Relaxed structures from a DFT study of Mo (Im-3m); in compression along [110]

They can include metastable forms, forms that only their symmetry keeps from distorting, and reference structures, such as a clean host or a free molecule. Many lattices were held, and may come from another functional.

The crystal (Mo), relaxed in r2SCAN with its compressive strain held at 0.8% and its other strains free:
{"group": "Fmmm", "cell": {"a": 3.156, "b": 4.421, "c": 4.473}, "sites": [["Mo", "4a", 0, 0, 0]]}

The crystal (Mo), relaxed in r2SCAN with its compressive strain held at 2% and its other strains free:
{"group": "Fmmm", "cell": {"a": 3.164, "b": 4.368, "c": 4.498}, "sites": [["Mo", "4a", 0, 0, 0]]}

The crystal (Mo), relaxed in r2SCAN with its compressive strain held at 4% and its other strains free:
{"group": "Fmmm", "cell": {"a": 3.181, "b": 4.278, "c": 4.538}, "sites": [["Mo", "4a", 0, 0, 0]]}

The crystal (Mo), relaxed in r2SCAN with its compressive strain held at 6% and its other strains free:
{"group": "Fmmm", "cell": {"a": 3.202, "b": 4.189, "c": 4.579}, "sites": [["Mo", "4a", 0, 0, 0]]}

The crystal (Mo), relaxed in r2SCAN with its compressive strain held at 8% and its other strains free:
{"group": "Fmmm", "cell": {"a": 3.228, "b": 4.1, "c": 4.622}, "sites": [["Mo", "4a", 0, 0, 0]]}

The crystal (Mo), relaxed in r2SCAN with its compressive strain held at 10% and its other strains free:
{"group": "Fmmm", "cell": {"a": 3.268, "b": 4.011, "c": 4.659}, "sites": [["Mo", "4a", 0, 0, 0]]}

The crystal (Mo), relaxed in r2SCAN with its compressive strain held at 14% and its other strains free:
{"group": "Fmmm", "cell": {"a": 3.413, "b": 3.833, "c": 4.716}, "sites": [["Mo", "4a", 0, 0, 0]]}

The crystal (Mo), relaxed in r2SCAN with its compressive strain held at 13% and its other strains free:
{"group": "Fmmm", "cell": {"a": 3.361, "b": 3.877, "c": 4.707}, "sites": [["Mo", "4a", 0, 0, 0]]}

The crystal (Mo), relaxed in r2SCAN with its compressive strain held at 12% and its other strains free:
{"group": "Fmmm", "cell": {"a": 3.326, "b": 3.922, "c": 4.692}, "sites": [["Mo", "4a", 0, 0, 0]]}

The crystal (Mo), relaxed in r2SCAN with its compressive strain held at 11% and its other strains free:
{"group": "Fmmm", "cell": {"a": 3.294, "b": 3.967, "c": 4.677}, "sites": [["Mo", "4a", 0, 0, 0]]}

The crystal (Mo), relaxed in PBEsol with its compressive strain held at 0.8% and its other strains free:
{"group": "Fmmm", "cell": {"a": 3.135, "b": 4.392, "c": 4.443}, "sites": [["Mo", "4a", 0, 0, 0]]}

The crystal (Mo), relaxed in PBEsol with its compressive strain held at 2% and its other strains free:
{"group": "Fmmm", "cell": {"a": 3.143, "b": 4.339, "c": 4.467}, "sites": [["Mo", "4a", 0, 0, 0]]}

The crystal (Mo), relaxed in PBEsol with its compressive strain held at 4% and its other strains free:
{"group": "Fmmm", "cell": {"a": 3.161, "b": 4.25, "c": 4.509}, "sites": [["Mo", "4a", 0, 0, 0]]}

The crystal (Mo), relaxed in PBEsol with its compressive strain held at 6% and its other strains free:
{"group": "Fmmm", "cell": {"a": 3.183, "b": 4.161, "c": 4.549}, "sites": [["Mo", "4a", 0, 0, 0]]}

The crystal (Mo), relaxed in PBEsol with its compressive strain held at 8% and its other strains free:
{"group": "Fmmm", "cell": {"a": 3.212, "b": 4.073, "c": 4.588}, "sites": [["Mo", "4a", 0, 0, 0]]}

The crystal (Mo), relaxed in PBEsol with its compressive strain held at 10% and its other strains free:
{"group": "Fmmm", "cell": {"a": 3.25, "b": 3.984, "c": 4.626}, "sites": [["Mo", "4a", 0, 0, 0]]}

The crystal (Mo), relaxed in PBEsol with its compressive strain held at 14% and its other strains free:
{"group": "Fmmm", "cell": {"a": 3.403, "b": 3.807, "c": 4.669}, "sites": [["Mo", "4a", 0, 0, 0]]}

The crystal (Mo), relaxed in PBEsol with its compressive strain held at 13% and its other strains free:
{"group": "Fmmm", "cell": {"a": 3.349, "b": 3.852, "c": 4.664}, "sites": [["Mo", "4a", 0, 0, 0]]}

The crystal (Mo), relaxed in PBEsol with its compressive strain held at 12% and its other strains free:
{"group": "Fmmm", "cell": {"a": 3.312, "b": 3.896, "c": 4.652}, "sites": [["Mo", "4a", 0, 0, 0]]}

The crystal (Mo), relaxed in PBEsol with its compressive strain held at 11% and its other strains free:
{"group": "Fmmm", "cell": {"a": 3.278, "b": 3.94, "c": 4.639}, "sites": [["Mo", "4a", 0, 0, 0]]}

The crystal (Mo), relaxed in RPBE with its compressive strain held at 0.8% and its other strains free:
{"group": "Fmmm", "cell": {"a": 3.181, "b": 4.455, "c": 4.507}, "sites": [["Mo", "4a", 0, 0, 0]]}

The crystal (Mo), relaxed in RPBE with its compressive strain held at 2% and its other strains free:
{"group": "Fmmm", "cell": {"a": 3.189, "b": 4.401, "c": 4.532}, "sites": [["Mo", "4a", 0, 0, 0]]}

The crystal (Mo), relaxed in RPBE with its compressive strain held at 4% and its other strains free:
{"group": "Fmmm", "cell": {"a": 3.206, "b": 4.311, "c": 4.573}, "sites": [["Mo", "4a", 0, 0, 0]]}

The crystal (Mo), relaxed in RPBE with its compressive strain held at 6% and its other strains free:
{"group": "Fmmm", "cell": {"a": 3.228, "b": 4.221, "c": 4.614}, "sites": [["Mo", "4a", 0, 0, 0]]}

The crystal (Mo), relaxed in RPBE with its compressive strain held at 8% and its other strains free:
{"group": "Fmmm", "cell": {"a": 3.258, "b": 4.132, "c": 4.653}, "sites": [["Mo", "4a", 0, 0, 0]]}

The crystal (Mo), relaxed in RPBE with its compressive strain held at 10% and its other strains free:
{"group": "Fmmm", "cell": {"a": 3.296, "b": 4.042, "c": 4.691}, "sites": [["Mo", "4a", 0, 0, 0]]}

The crystal (Mo), relaxed in RPBE with its compressive strain held at 14% and its other strains free:
{"group": "Fmmm", "cell": {"a": 3.454, "b": 3.862, "c": 4.738}, "sites": [["Mo", "4a", 0, 0, 0]]}

The crystal (Mo), relaxed in RPBE with its compressive strain held at 13% and its other strains free:
{"group": "Fmmm", "cell": {"a": 3.398, "b": 3.907, "c": 4.732}, "sites": [["Mo", "4a", 0, 0, 0]]}

The crystal (Mo), relaxed in RPBE with its compressive strain held at 12% and its other strains free:
{"group": "Fmmm", "cell": {"a": 3.36, "b": 3.952, "c": 4.719}, "sites": [["Mo", "4a", 0, 0, 0]]}

The crystal (Mo), relaxed in RPBE with its compressive strain held at 11% and its other strains free:
{"group": "Fmmm", "cell": {"a": 3.326, "b": 3.997, "c": 4.705}, "sites": [["Mo", "4a", 0, 0, 0]]}
